Cubic Cs2CdHgF6 from first principles

This crystal was derived from CsHgF3 (Pm-3m; itself a randomly generated crystal) by replacing 50% of the Hg by Cd in an ordered pattern.

GPAW relaxed the cell in PBE, with GPAW's PBE PAW data sets, plane waves to 600 eV, Gaussian smearing of 0.02 eV. That geometry also served for the hybrid PBE0 (VASP) and r2SCAN (VASP). A copy was also relaxed with the machine-learned potential PET-MAD-S 1.6.

Computing times, on virtual CPUs of a shared server
Method | k-points | One run
PBE (GPAW) | 6×6×6 | 2.2 min on 2 CPUs
r2SCAN (VASP) | 6×6×6 | not given
PBE0 (VASP) | 3×3×3 | not given
PET-MAD-S 1.6 | n/a | under 1 s on 1 CPU
One run is the wall time to compute the 10-atom cell from scratch, at fixed geometry with those k-points, plus any analysis of its bands, orbitals and charges, which differs between methods.

Spin-orbit coupling is left out of the properties listed below, though the crystal holds Hg.

The crystal is cubic (Fm-3m). Its primitive cell in extended XYZ format, in Å:
10
Lattice="4.6086 0 4.6086 0 4.6086 4.6086 0 -4.6086 4.6086" pbc="T T T"
F 2.304 -2.304 4.652
F 2.304 -2.304 9.174
F 0.043 -2.304 6.913
F 4.566 -2.304 6.913
F 2.304 -4.566 6.913
F 2.304 -0.043 6.913
Cs 0 0 0
Cs 0 0 4.609
Cd 2.304 -2.304 6.913
Hg 2.304 2.304 6.913

Cd has 6 F at 2.26 Å; Hg has 6 F at 2.35 Å.

Band gap (eV): PBE gives 1.86, PBE0 gives 4.35, r2SCAN gives 2.34
Formation energy (eV/atom): PBE gives −2.222, PET-MAD-S 1.6 gives −2.489
Volume per atom (Å³): PBE gives 19.58, PET-MAD-S 1.6 gives 18.58
Bulk modulus (GPa): PBE gives 51, PET-MAD-S 1.6 gives 59
Harmonic-mean electron mass (m_e): PBE gives 0.402, r2SCAN gives 0.429
Shear modulus (GPa): PBE gives 19, PET-MAD-S 1.6 gives 20

In PBE the gap is direct in this ordered cell; the valence edge is mainly F p and Hg d; the conduction edge is mainly Hg s and Cd s.

At 0 K, PBE finds no imaginary vibration at the zone centre.